Relaxed structures: InAs/AlAs0.4375Sb0.5625 on InP(001)

Each layer is strained to the substrate's lattice, and an alloy is one quasirandom cell.

A superlattice of the two layers (Al24As33In24Sb15), relaxed in r2SCAN:
96
Lattice="8.3226 0 0 0 8.3226 0 0 0 36.9058" pbc="T T T"
In 0.027 4.092 0.749
In 8.317 0.056 0.798
In 4.134 4.152 0.83
In 4.172 0.01 0.879
As 6.264 4.147 2.341
As 2.06 0.013 2.396
As 6.267 0.015 2.408
As 2.057 4.145 2.391
In 2.061 6.241 3.949
In 6.266 6.224 3.937
In 2.078 2.079 3.98
In 6.245 2.1 3.967
As 4.165 2.085 5.537
As 8.319 2.085 5.545
As 4.166 6.238 5.498
As 8.321 6.237 5.54
In 0.001 4.162 7.115
In 4.162 4.172 7.097
In 4.164 8.312 7.092
In 8.321 8.322 7.109
As 2.086 4.163 8.676
As 6.238 4.163 8.675
As 2.086 8.321 8.675
As 6.238 8.321 8.675
In 2.082 2.083 10.249
In 6.242 2.081 10.245
In 6.241 6.241 10.247
In 2.082 6.239 10.25
As 4.164 2.088 11.819
As 8.321 2.087 11.824
As 4.164 6.236 11.819
As 8.32 6.235 11.817
In 4.158 0.001 13.376
In 4.174 4.162 13.401
In 8.309 4.166 13.406
In 0.003 8.317 13.383
As 2.084 8.315 14.95
As 6.238 8.316 14.942
As 2.083 4.169 14.958
As 6.238 4.169 15.004
In 6.242 2.05 16.534
In 2.076 2.079 16.507
In 2.099 6.244 16.533
In 6.227 6.275 16.559
As 0.01 2.059 18.109
As 4.147 2.054 18.108
As 0.014 6.271 18.112
As 4.15 6.265 18.168
Al 4.169 4.133 19.429
Al 8.315 4.166 19.393
Al 0.079 0.003 19.49
Al 4.075 0.027 19.524
As 2.061 0.032 20.959
Sb 6.255 0.022 21.028
Sb 2.065 4.145 20.973
Sb 6.26 4.134 21.025
Al 2.073 6.357 22.393
Al 2.002 1.984 22.483
Al 6.239 6.241 22.582
Al 6.357 2.076 22.665
As 0.084 2.061 24.037
Sb 4.114 2.066 24.068
Sb 0.064 6.252 24.075
Sb 4.087 6.257 24.078
Al 0.111 0.118 25.546
Al 0.125 4.035 25.526
Al 4.039 0.006 25.679
Al 4.024 4.155 25.655
As 2.031 0.035 27.086
Sb 6.278 0.038 27.06
As 2.03 4.123 27.086
Sb 6.276 4.125 27.061
Al 1.978 6.242 28.403
Al 2.062 2.078 28.505
Al 6.377 6.257 28.597
Al 6.244 2.066 28.7
As 0.056 2.066 29.965
As 4.094 2.054 29.95
As 0.081 6.265 29.971
Sb 4.116 6.257 29.97
Al 0.043 4.16 31.287
Al 0.113 0.012 31.371
Al 4.127 4.03 31.394
Al 4.031 0.121 31.477
Sb 6.269 0.045 32.887
As 2.034 0.06 32.926
Sb 6.282 4.11 32.89
Sb 2.045 4.13 32.966
Al 2.08 6.372 34.348
Al 6.227 6.242 34.414
Al 1.957 1.979 34.493
Al 6.387 2.072 34.559
Sb 0.013 6.261 35.948
As 0.028 2.049 36.007
Sb 4.155 2.056 35.952
Sb 4.134 6.268 35.966
